Relaxed structures from a DFT study of a Si dangling bond (backed by three C) near the interface of SiO2 on the polar faces of 4H-SiC

They can include metastable forms and reference structures, such as a clean host or a free molecule. Learned potentials proposed many of the starting structures, and made any amorphous part.

A periodic cell (C91H7O63Si120, charge -1), relaxed in r2SCAN:
281
Lattice="11.0972 0 0 -0.4268 11.089 0 -0.8096 0.6209 25.9901" pbc="T T T"
C 4.059 4.635 0.498
C 4.932 1.634 0.641
C 3.169 7.624 0.62
C 7.961 1.041 0.729
C 0.971 5.301 0.721
C 6.157 6.862 0.693
C 8.274 9.027 0.693
C 10.85 0.111 0.755
C 1.885 2.381 0.752
C 10.014 3.051 0.777
C 7.032 3.889 0.769
C 9.183 6.066 0.807
C 0.182 8.288 0.795
C 5.303 9.815 0.775
C 2.317 10.56 0.751
Si 3.625 2.898 1.23
Si 2.753 5.852 1.167
Si 6.596 2.174 1.343
Si 5.737 5.129 1.289
Si 7.853 7.321 1.346
Si 4.876 8.085 1.328
Si 1.894 8.817 1.338
Si 7.033 10.32 1.266
Si 1.459 0.66 1.375
Si 0.606 3.578 1.379
Si 8.737 4.317 1.385
Si -0.226 6.585 1.43
Si 9.982 9.499 1.372
Si 4.033 11.042 1.357
Si 9.633 1.364 1.489
C 2.751 5.843 3.119
C 6.595 2.15 3.228
C 3.62 2.898 3.155
C 5.729 5.111 3.187
C 7.876 7.319 3.227
C 4.878 8.071 3.209
C 1.905 8.804 3.225
C 7.035 10.311 3.184
C 4.035 11.035 3.234
C 1.468 0.667 3.253
C 9.603 1.387 3.322
C 0.619 3.608 3.255
C 8.736 4.355 3.255
C -0.221 6.571 3.281
C 10 9.52 3.251
Si 5.31 3.386 3.84
Si 2.341 4.125 3.82
Si 4.449 6.34 3.822
Si 6.592 8.57 3.835
Si 6.172 0.428 3.858
Si 3.185 1.177 3.854
Si 0.211 1.895 3.918
Si 8.299 2.632 3.887
Si 10.446 4.843 3.89
Si 7.439 5.594 3.852
Si 1.497 7.071 3.85
Si 9.582 7.804 3.887
Si 3.607 9.306 3.863
Si 0.619 10.025 3.878
Si 8.727 10.75 3.896
C 6.172 0.416 5.748
C 5.314 3.38 5.737
C 2.345 4.125 5.728
C 7.444 5.596 5.739
C 4.455 6.342 5.723
C 1.495 7.073 5.742
C 6.591 8.565 5.731
C 3.185 1.172 5.753
C 0.202 1.898 5.789
C 8.299 2.631 5.764
C 10.445 4.85 5.765
C 9.586 7.807 5.766
C 3.608 9.303 5.754
C 0.623 10.029 5.769
C 8.726 10.754 5.774
Si 1.482 0.668 6.406
Si 9.581 1.395 6.39
Si 6.588 2.138 6.379
Si 3.614 2.892 6.388
Si 0.642 3.629 6.386
Si 8.73 4.361 6.375
Si 5.732 5.111 6.363
Si 2.764 5.844 6.387
Si -0.214 6.579 6.378
Si 7.866 7.327 6.366
Si 4.885 8.066 6.375
Si 1.909 8.797 6.395
Si 10.013 9.531 6.404
Si 7.017 10.277 6.398
Si 4.038 11.025 6.392
C 8.734 4.359 8.245
C 5.73 5.113 8.239
C -0.21 6.584 8.248
C 7.864 7.335 8.236
C 1.48 0.672 8.289
C 9.58 1.393 8.258
C 6.585 2.129 8.257
C 3.615 2.886 8.279
C 0.647 3.631 8.259
C 2.761 5.843 8.278
C 4.888 8.065 8.265
C 1.909 8.798 8.279
C 10.015 9.536 8.283
C 7.017 10.281 8.286
C 4.038 11.022 8.282
Si 6.996 3.861 8.844
Si 9.165 6.117 8.838
Si 7.877 0.92 8.922
Si 4.885 1.653 8.943
Si 1.912 2.403 8.932
Si 10.043 3.11 8.859
Si 4.037 4.609 8.924
Si 1.056 5.351 8.927
Si 6.167 6.833 8.897
Si 3.189 7.567 8.93
Si 0.202 8.301 8.918
Si 8.3 9.047 8.913
Si 5.31 9.784 8.928
Si 2.334 10.525 8.925
Si -0.661 11.267 8.917
C 10.055 3.099 10.716
C 6.99 3.851 10.691
C 9.166 6.123 10.677
C 7.882 0.924 10.828
C 1.91 2.412 10.832
C 4.042 4.611 10.816
C 1.054 5.347 10.827
C 6.169 6.832 10.789
C 3.194 7.569 10.827
C 0.198 8.299 10.802
C 8.3 9.047 10.804
C 5.312 9.785 10.827
C 2.329 10.527 10.802
C -0.665 11.276 10.806
C 4.885 1.652 10.864
Si 8.738 4.363 11.115
Si 1.479 0.675 11.421
Si 5.769 5.094 11.398
Si -0.244 6.569 11.444
Si 7.887 7.298 11.403
Si 10.021 9.541 11.416
Si 7.022 10.28 11.449
Si 9.592 1.429 11.463
Si 6.609 2.168 11.457
Si 3.607 2.907 11.502
Si 0.609 3.631 11.47
Si 2.761 5.851 11.492
Si 4.898 8.059 11.476
Si 1.899 8.79 11.461
Si 4.02 11 11.484
C 8.744 4.343 12.838
C 1.477 0.681 13.277
C 5.82 5.081 13.279
C -0.288 6.538 13.318
C 7.898 7.276 13.3
C 1.886 8.805 13.308
C 10.021 9.559 13.284
C 7.023 10.282 13.335
C 9.588 1.456 13.437
C 6.624 2.18 13.389
C 0.57 3.634 13.42
C 2.799 5.848 13.358
C 4.915 8.056 13.413
C 4.026 10.986 13.401
C 3.59 2.916 13.455
Si 7.638 5.441 13.809
Si 8.361 2.885 13.892
Si 10.203 4.815 13.865
Si 4.538 6.292 13.925
Si 9.605 7.807 13.87
Si 0.635 10.035 13.903
Si 8.735 10.779 13.938
Si 6.169 0.432 13.963
Si 3.167 1.15 13.963
Si 0.231 1.884 13.999
Si 5.346 3.415 13.966
Si 2.264 4.206 14.041
Si 6.653 8.527 13.973
Si 3.545 9.222 14.036
Si 1.419 7.075 14.155
C 8.72 4.408 15.16
O 9.511 7.953 15.501
O 6.057 0.445 15.583
O 2.961 1.04 15.599
O 5.494 3.624 15.605
O 4.794 6.17 15.562
O 6.968 8.583 15.611
O 0.666 10.229 15.552
O 8.724 10.535 15.575
O 0.425 1.673 15.666
O 2.05 4.407 15.676
O 3.371 9.005 15.673
Si 8.47 9.022 16.137
Si 1.534 0.561 16.224
H 8.695 4.449 16.246
Si 5.178 4.919 16.526
Si 6.206 0.751 17.142
H 10.395 1.744 17.088
Si 2.397 5.136 17.086
O 2.43 6.746 17.121
Si 3.049 8.245 17.084
O 7.433 1.788 17.324
O 3.885 4.592 17.444
O 4.872 1.465 17.746
O 6.281 5.275 17.656
O 8.734 8.983 17.711
O 1.651 0.437 17.832
O 4.505 8.175 17.798
O 6.053 10.41 17.871
O 10.006 1.535 17.951
O 2.068 9.111 18.053
O 1.491 4.573 18.315
Si 8.597 2.159 18.378
O 8.72 3.78 18.52
Si 5.551 9.06 18.627
O 8.941 6.496 18.702
Si 8.372 8.001 18.934
Si 1.471 10.331 18.925
O 6.76 8.066 19.04
Si 4.55 2.221 19.145
Si 5.875 5.042 19.246
O 2.988 2.603 19.294
O 5.486 3.486 19.428
Si 8.693 5.088 19.478
Si 1.874 3.709 19.64
O 0.055 10.03 19.644
H 4.83 5.939 19.727
O 8.154 1.461 19.775
O 4.849 9.549 19.989
O 7.22 5.236 20.136
O 0.52 3.005 20.195
O 2.497 10.666 20.163
O 4.965 1.162 20.29
O 9.028 8.602 20.275
O 9.793 4.881 20.642
Si 4.05 10.764 20.663
Si 10.081 9.703 20.805
O 2.424 4.661 20.87
Si 8.663 1.177 21.273
Si -0.524 3.613 21.286
O 9.249 10.998 21.313
O 9.515 2.487 21.729
O 1.05 6.711 21.749
O -0.24 9.035 22.067
O 7.345 0.939 22.209
Si 1.646 5.257 22.166
O 4.509 10.674 22.221
O 0.402 4.232 22.492
Si 0.19 7.649 22.749
Si 5.616 11.525 23.059
O 9.964 6.803 23.198
O 2.529 5.516 23.501
O 5.219 1.572 23.832
O 1.137 7.926 24.041
O 8.834 4.463 24.095
O 4.104 3.702 24.219
O 9.77 2.035 24.314
O 5.078 5.991 24.305
O 3.933 8.181 24.263
O 6.675 8.247 24.273
O 2.389 10.119 24.331
O 8.706 10.38 24.327
O 6.157 10.653 24.297
O -0.001 11.236 24.328
O 2.619 1.585 24.362
Si 9.592 5.881 24.465
Si 3.674 5.179 24.601
Si 4.073 2.207 24.748
Si 5.319 7.514 24.816
Si 2.439 8.563 24.762
Si 7.313 9.674 24.83
Si 1.499 11.32 24.901
Si 9.632 11.627 24.883
Si 8.8 3.124 25.041
O 7.448 2.142 25.319
O -0.092 5.668 25.279
O 8.549 6.766 25.347
H 0.994 3.014 25.647
H 6.254 4.498 25.665
H -0.647 8.862 25.69
H 4.462 10.448 25.673

A periodic cell (C91H7O63Si120, charge +1), relaxed in HSE06:
281
Lattice="11.0972 0 0 -0.4268 11.089 0 -0.8096 0.6209 25.9901" pbc="T T T"
C 4.062 4.633 0.512
C 3.171 7.624 0.638
C 7.968 1.045 0.747
C 4.938 1.633 0.662
C 0.974 5.299 0.736
C 6.158 6.862 0.715
C 8.275 9.031 0.713
C 10.855 0.113 0.781
C 1.891 2.38 0.777
C 10.018 3.05 0.806
C 7.037 3.889 0.793
C 9.189 6.067 0.819
C 0.186 8.289 0.82
C 5.31 9.816 0.795
C 2.322 10.559 0.776
Si 3.632 2.897 1.243
Si 2.756 5.851 1.179
Si 5.739 5.128 1.301
Si 4.879 8.085 1.34
Si 7.039 10.326 1.283
Si 1.463 0.66 1.394
Si 6.601 2.174 1.363
Si 0.611 3.578 1.398
Si 8.742 4.318 1.402
Si -0.221 6.583 1.448
Si 7.857 7.321 1.357
Si 1.899 8.818 1.355
Si 9.985 9.499 1.387
Si 4.039 11.042 1.373
Si 9.638 1.364 1.512
C 2.757 5.842 3.135
C 6.601 2.15 3.25
C 3.627 2.897 3.173
C 5.734 5.11 3.205
C 7.882 7.318 3.243
C 4.884 8.071 3.227
C 1.912 8.804 3.244
C 7.041 10.312 3.204
C 1.475 0.667 3.274
C 9.609 1.387 3.348
C 0.626 3.608 3.277
C 8.742 4.356 3.276
C -0.214 6.57 3.303
C 10.006 9.52 3.271
C 4.042 11.035 3.253
Si 5.317 3.386 3.848
Si 2.349 4.125 3.826
Si 4.455 6.34 3.827
Si 6.599 8.57 3.839
Si 6.178 0.428 3.867
Si 3.192 1.178 3.861
Si 0.218 1.894 3.928
Si 8.305 2.632 3.897
Si 10.452 4.843 3.898
Si 7.444 5.594 3.858
Si 1.505 7.07 3.856
Si 9.588 7.803 3.893
Si 3.614 9.306 3.87
Si 0.625 10.024 3.885
Si 8.733 10.749 3.905
C 2.353 4.125 5.741
C 4.463 6.343 5.735
C 6.6 8.564 5.743
C 6.179 0.416 5.763
C 3.193 1.172 5.767
C 0.21 1.896 5.805
C 8.306 2.632 5.781
C 5.322 3.38 5.751
C 10.452 4.848 5.78
C 7.451 5.595 5.754
C 1.503 7.072 5.756
C 9.594 7.806 5.779
C 3.617 9.303 5.768
C 0.63 10.028 5.783
C 8.733 10.753 5.788
Si 1.492 0.667 6.404
Si 9.588 1.394 6.387
Si 6.595 2.138 6.378
Si 3.623 2.892 6.386
Si 0.65 3.628 6.381
Si 8.737 4.362 6.375
Si 5.739 5.111 6.36
Si 2.773 5.843 6.381
Si -0.206 6.578 6.37
Si 7.874 7.326 6.364
Si 4.895 8.066 6.369
Si 1.917 8.797 6.388
Si 10.02 9.53 6.4
Si 7.025 10.277 6.397
Si 4.046 11.026 6.39
C 5.739 5.113 8.249
C 7.876 7.333 8.247
C 1.491 0.67 8.3
C 9.588 1.391 8.263
C 6.593 2.128 8.265
C 3.625 2.886 8.29
C 0.657 3.628 8.265
C 8.744 4.361 8.26
C 2.772 5.842 8.287
C -0.199 6.583 8.255
C 4.9 8.065 8.271
C 1.918 8.797 8.287
C 10.023 9.535 8.291
C 7.026 10.281 8.292
C 4.045 11.022 8.293
Si 10.051 3.105 8.848
Si 7.005 3.859 8.837
Si 9.177 6.116 8.829
Si 7.885 0.92 8.916
Si 4.896 1.654 8.938
Si 1.923 2.401 8.922
Si 4.049 4.607 8.911
Si 1.064 5.345 8.904
Si 6.178 6.832 8.889
Si 3.204 7.568 8.907
Si 0.209 8.302 8.897
Si 8.307 9.048 8.904
Si 5.322 9.787 8.919
Si 2.344 10.524 8.912
Si -0.654 11.268 8.908
C 10.065 3.092 10.711
C 7 3.851 10.691
C 9.181 6.123 10.692
C 7.888 0.927 10.83
C 1.921 2.408 10.832
C 4.059 4.604 10.828
C 1.067 5.341 10.828
C 6.182 6.833 10.79
C 3.209 7.568 10.824
C 0.207 8.296 10.803
C 8.308 9.047 10.803
C 5.322 9.789 10.825
C 2.34 10.525 10.814
C -0.657 11.274 10.803
C 4.893 1.654 10.869
Si 8.748 4.35 11.099
Si 1.48 0.676 11.408
Si 5.793 5.094 11.39
Si 2.79 5.836 11.413
Si -0.239 6.562 11.382
Si 7.897 7.305 11.395
Si 1.913 8.802 11.393
Si 10.02 9.548 11.399
Si 7.032 10.286 11.44
Si 9.596 1.425 11.454
Si 6.617 2.169 11.454
Si 3.614 2.895 11.5
Si 0.613 3.611 11.453
Si 4.923 8.069 11.457
Si 4.04 11.004 11.476
C 8.762 4.342 12.824
C 1.487 0.67 13.265
C 5.838 5.084 13.269
C 7.928 7.268 13.292
C 1.895 8.789 13.329
C 10.027 9.557 13.27
C 7.031 10.286 13.328
C 9.591 1.452 13.431
C 6.628 2.189 13.391
C 0.573 3.614 13.399
C 2.817 5.845 13.371
C -0.244 6.53 13.383
C 4.939 8.068 13.396
C 4.03 10.989 13.393
C 3.592 2.92 13.461
Si 1.484 7.05 13.638
Si 7.659 5.436 13.801
Si 8.365 2.878 13.879
Si 10.209 4.761 13.87
Si 4.607 6.318 13.919
Si 9.605 7.833 13.878
Si 0.611 10.056 13.895
Si 8.733 10.779 13.939
Si 6.181 0.439 13.966
Si 3.168 1.146 13.968
Si 0.231 1.862 13.994
Si 5.353 3.425 13.977
Si 2.248 4.164 14.037
Si 6.685 8.535 13.961
Si 3.6 9.241 14.037
C 8.733 4.397 15.146
O 4.845 6.221 15.536
O 9.549 7.959 15.502
O 0.675 10.21 15.532
O 6.052 0.453 15.573
O 2.948 1.027 15.593
O 0.428 1.653 15.65
O 5.465 3.668 15.606
O 1.957 4.459 15.635
O 6.997 8.565 15.588
O 3.346 9.033 15.648
O 8.74 10.515 15.566
Si 8.481 9.013 16.148
Si 1.527 0.545 16.229
H 8.716 4.434 16.231
Si 5.173 4.971 16.526
O 2.291 6.828 16.753
Si 2.337 5.215 17.027
Si 6.178 0.736 17.147
H 10.365 1.781 17.09
Si 3.011 8.275 17.059
O 7.417 1.747 17.341
O 3.829 4.738 17.384
O 4.845 1.462 17.721
O 6.253 5.292 17.668
O 8.711 8.95 17.714
O 4.433 8.129 17.801
O 5.975 10.366 17.824
O 1.205 11.48 17.824
O 9.985 1.549 17.943
O 2.009 9.072 18.041
O 1.476 4.726 18.3
Si 8.574 2.152 18.395
O 8.675 3.776 18.515
Si 5.493 9.039 18.623
O 8.888 6.48 18.716
Si 8.325 7.983 18.95
Si 1.423 10.295 18.941
O 6.71 8.057 19.018
Si 4.486 2.229 19.107
O 2.935 2.674 19.166
Si 5.841 5.038 19.261
O 5.429 3.487 19.377
Si 8.652 5.07 19.496
Si 1.856 3.787 19.597
O 0.006 9.989 19.634
H 4.795 5.937 19.735
O 8.151 1.452 19.787
O 4.793 9.556 19.965
O 0.501 3.077 20.119
O 7.179 5.21 20.15
O 2.449 10.624 20.165
O 4.849 1.177 20.263
O 8.972 8.594 20.281
O 9.746 4.866 20.655
Si 4.002 10.766 20.663
O 2.433 4.686 20.84
Si 10.046 9.673 20.819
Si 8.666 1.167 21.285
Si -0.522 3.616 21.269
O 9.228 10.973 21.317
O 9.557 2.457 21.713
O 1.057 6.703 21.759
O -0.263 8.999 22.059
O 7.34 0.953 22.208
Si 1.662 5.252 22.16
O 4.512 10.694 22.198
O 0.425 4.215 22.457
Si 0.195 7.632 22.764
Si 5.617 11.528 23.06
O 9.981 6.781 23.226
O 2.544 5.489 23.495
O 5.219 1.56 23.848
O 1.15 7.928 24.043
O 8.838 4.459 24.132
O 4.125 3.698 24.244
O 9.759 2.03 24.336
O 5.078 5.994 24.326
O 3.937 8.185 24.287
O 6.681 8.242 24.308
O 6.162 10.64 24.282
O 2.624 1.587 24.391
O 2.388 10.121 24.355
O 8.71 10.38 24.36
O 0.002 11.245 24.357
Si 9.598 5.873 24.497
Si 3.682 5.173 24.61
Si 4.08 2.202 24.766
Si 5.319 7.514 24.837
Si 2.442 8.566 24.776
Si 7.314 9.675 24.845
Si 1.501 11.324 24.923
Si 9.634 11.629 24.907
Si 8.801 3.119 25.071
O -0.09 5.666 25.316
O 7.452 2.139 25.362
O 8.564 6.762 25.379
H 0.999 3.009 25.673
H 6.258 4.497 25.688
H -0.641 8.863 25.715
H 4.472 10.45 25.693

A periodic cell (C91H7O63Si120, net moment 1 μB), relaxed in HSE06:
281
Lattice="11.0972 0 0 -0.4268 11.089 0 -0.8096 0.6209 25.9901" pbc="T T T"
C 4.06 4.634 0.511
C 3.168 7.625 0.637
C 7.966 1.047 0.744
C 4.937 1.634 0.659
C 0.971 5.3 0.734
C 6.156 6.863 0.713
C 8.273 9.033 0.711
C 10.853 0.114 0.78
C 1.889 2.381 0.774
C 10.016 3.052 0.804
C 7.034 3.891 0.79
C 9.186 6.069 0.816
C 0.184 8.29 0.816
C 5.308 9.818 0.792
C 2.32 10.561 0.773
Si 3.63 2.898 1.244
Si 2.753 5.852 1.181
Si 5.737 5.129 1.302
Si 4.877 8.087 1.341
Si 7.036 10.328 1.284
Si 1.461 0.662 1.394
Si 6.599 2.176 1.363
Si 0.609 3.579 1.399
Si 8.739 4.32 1.402
Si -0.224 6.585 1.447
Si 7.855 7.322 1.357
Si 1.896 8.819 1.355
Si 9.982 9.5 1.387
Si 4.037 11.044 1.373
Si 9.635 1.365 1.512
C 2.754 5.843 3.132
C 6.598 2.152 3.246
C 3.624 2.898 3.17
C 5.73 5.112 3.202
C 7.879 7.32 3.239
C 4.88 8.073 3.224
C 1.909 8.805 3.241
C 7.038 10.313 3.2
C 4.039 11.036 3.25
C 1.472 0.668 3.271
C 9.606 1.388 3.344
C 0.623 3.609 3.274
C 8.739 4.357 3.272
C -0.218 6.572 3.299
C 10.002 9.521 3.267
Si 5.313 3.388 3.849
Si 2.346 4.126 3.828
Si 4.451 6.341 3.829
Si 6.595 8.572 3.841
Si 6.175 0.429 3.868
Si 3.189 1.179 3.863
Si 0.214 1.895 3.929
Si 8.302 2.634 3.898
Si 10.449 4.844 3.899
Si 7.441 5.595 3.859
Si 1.501 7.072 3.857
Si 9.585 7.804 3.894
Si 3.61 9.307 3.872
Si 0.622 10.026 3.887
Si 8.729 10.75 3.907
C 5.318 3.381 5.747
C 2.349 4.126 5.737
C 7.447 5.596 5.749
C 4.458 6.343 5.731
C 6.595 8.566 5.739
C 6.175 0.417 5.758
C 3.189 1.173 5.763
C 0.206 1.897 5.801
C 8.302 2.632 5.776
C 10.448 4.849 5.776
C 1.499 7.073 5.751
C 9.59 7.807 5.775
C 3.612 9.304 5.764
C 0.626 10.029 5.779
C 8.729 10.754 5.785
Si 1.487 0.668 6.407
Si 9.584 1.395 6.389
Si 6.591 2.138 6.38
Si 3.618 2.893 6.388
Si 0.646 3.629 6.384
Si 8.733 4.362 6.376
Si 5.735 5.112 6.362
Si 2.768 5.844 6.386
Si -0.21 6.579 6.375
Si 7.87 7.328 6.366
Si 4.89 8.067 6.373
Si 1.913 8.798 6.393
Si 10.016 9.531 6.404
Si 7.02 10.277 6.399
Si 4.042 11.026 6.393
C 5.734 5.114 8.243
C -0.204 6.583 8.249
C 7.869 7.334 8.24
C 1.486 0.671 8.294
C 9.583 1.392 8.259
C 6.588 2.128 8.26
C 3.62 2.886 8.284
C 0.652 3.63 8.26
C 8.738 4.36 8.253
C 2.766 5.843 8.282
C 4.893 8.065 8.267
C 1.913 8.798 8.282
C 10.019 9.536 8.286
C 7.021 10.281 8.289
C 4.041 11.022 8.287
Si 10.047 3.107 8.85
Si 6.999 3.86 8.836
Si 9.172 6.118 8.83
Si 7.881 0.92 8.917
Si 4.89 1.654 8.939
Si 1.917 2.402 8.925
Si 4.042 4.608 8.916
Si 1.06 5.348 8.914
Si 6.172 6.833 8.89
Si 3.196 7.567 8.918
Si 0.205 8.301 8.907
Si 8.303 9.047 8.906
Si 5.315 9.786 8.922
Si 2.338 10.524 8.917
Si -0.658 11.267 8.91
C 10.06 3.094 10.708
C 6.993 3.85 10.685
C 9.175 6.124 10.678
C 7.884 0.925 10.825
C 1.915 2.41 10.828
C 4.049 4.608 10.817
C 1.06 5.343 10.823
C 6.175 6.832 10.785
C 3.201 7.568 10.821
C 0.202 8.295 10.798
C 8.303 9.047 10.799
C 5.316 9.787 10.823
C 2.334 10.525 10.802
C -0.662 11.275 10.8
C 4.888 1.652 10.864
Si 8.742 4.357 11.093
Si 1.479 0.675 11.406
Si 5.78 5.093 11.386
Si 2.775 5.843 11.449
Si -0.242 6.563 11.412
Si 7.892 7.3 11.39
Si 1.905 8.797 11.422
Si 10.02 9.543 11.398
Si 7.027 10.282 11.438
Si 9.593 1.427 11.453
Si 6.612 2.168 11.45
Si 3.609 2.902 11.496
Si 0.61 3.621 11.455
Si 4.909 8.063 11.461
Si 4.029 11.001 11.475
C 8.751 4.34 12.816
C 1.482 0.676 13.262
C 5.829 5.082 13.265
C 2.809 5.845 13.347
C -0.27 6.53 13.329
C 7.912 7.269 13.285
C 1.89 8.801 13.3
C 10.024 9.556 13.267
C 7.026 10.283 13.325
C 9.588 1.452 13.427
C 6.626 2.184 13.382
C 0.57 3.623 13.402
C 4.926 8.061 13.398
C 4.027 10.986 13.394
C 3.589 2.919 13.454
Si 7.648 5.435 13.791
Si 8.362 2.881 13.872
Si 10.203 4.787 13.852
Si 4.571 6.302 13.911
Si 1.458 7.063 13.894
Si 9.605 7.816 13.858
Si 0.624 10.046 13.886
Si 8.735 10.775 13.928
Si 6.175 0.434 13.959
Si 3.166 1.148 13.958
Si 0.23 1.872 13.988
Si 5.35 3.42 13.961
Si 2.254 4.189 14.029
Si 6.671 8.528 13.956
Si 3.568 9.229 14.028
C 8.725 4.4 15.134
O 4.817 6.192 15.538
O 9.54 7.95 15.486
O 0.671 10.215 15.528
O 6.059 0.452 15.573
O 2.95 1.03 15.587
O 0.425 1.657 15.648
O 5.483 3.647 15.594
O 1.985 4.459 15.643
O 6.991 8.565 15.586
O 3.341 8.995 15.649
O 8.735 10.516 15.559
Si 8.482 9.008 16.127
Si 1.527 0.547 16.215
H 8.705 4.438 16.219
Si 5.174 4.944 16.514
O 2.353 6.79 16.931
Si 6.193 0.745 17.14
H 10.378 1.764 17.079
Si 2.366 5.175 17.052
Si 3.034 8.261 17.075
O 7.427 1.762 17.335
O 3.854 4.659 17.398
O 4.861 1.466 17.728
O 6.261 5.283 17.653
O 8.726 8.952 17.697
O 4.473 8.158 17.8
O 6.01 10.39 17.843
O 1.212 11.495 17.816
O 9.998 1.553 17.94
O 2.043 9.092 18.049
O 1.49 4.651 18.308
Si 8.588 2.157 18.385
O 8.692 3.78 18.512
Si 5.525 9.055 18.626
O 8.913 6.484 18.712
Si 8.352 7.99 18.934
Si 1.45 10.315 18.93
O 6.739 8.069 19.027
Si 4.517 2.225 19.12
O 2.96 2.637 19.227
Si 5.853 5.041 19.244
O 5.45 3.489 19.395
Si 8.666 5.075 19.486
Si 1.868 3.749 19.618
O 0.038 10.012 19.644
H 4.808 5.94 19.72
O 8.165 1.46 19.782
O 4.826 9.557 19.978
O 7.192 5.222 20.135
O 0.512 3.045 20.153
O 2.479 10.65 20.156
O 4.909 1.172 20.269
O 9.008 8.599 20.264
O 9.758 4.861 20.649
Si 4.029 10.77 20.66
Si 10.067 9.684 20.811
O 2.431 4.672 20.855
Si 8.67 1.168 21.28
Si -0.522 3.61 21.276
O 9.237 10.976 21.314
O 9.549 2.46 21.726
O 1.057 6.702 21.761
O -0.254 9.006 22.061
O 7.344 0.947 22.205
Si 1.658 5.249 22.164
O 4.513 10.693 22.206
O 0.416 4.22 22.47
Si 0.195 7.635 22.762
Si 5.62 11.53 23.059
O 9.978 6.787 23.224
O 2.539 5.49 23.501
O 5.222 1.566 23.845
O 1.148 7.928 24.043
O 8.837 4.462 24.13
O 4.123 3.7 24.243
O 9.759 2.033 24.338
O 5.074 5.997 24.324
O 3.934 8.188 24.286
O 6.676 8.247 24.305
O 6.164 10.648 24.285
O 2.627 1.586 24.387
O 2.383 10.121 24.353
O 8.71 10.382 24.359
O 0 11.25 24.355
Si 9.596 5.877 24.494
Si 3.679 5.174 24.613
Si 4.082 2.204 24.765
Si 5.316 7.517 24.837
Si 2.439 8.567 24.777
Si 7.312 9.678 24.846
Si 1.5 11.326 24.922
Si 9.633 11.631 24.908
Si 8.8 3.122 25.071
O -0.093 5.669 25.313
O 7.45 2.144 25.359
O 8.559 6.764 25.375
H 0.997 3.011 25.67
H 6.255 4.499 25.686
H -0.645 8.866 25.712
H 4.47 10.451 25.69
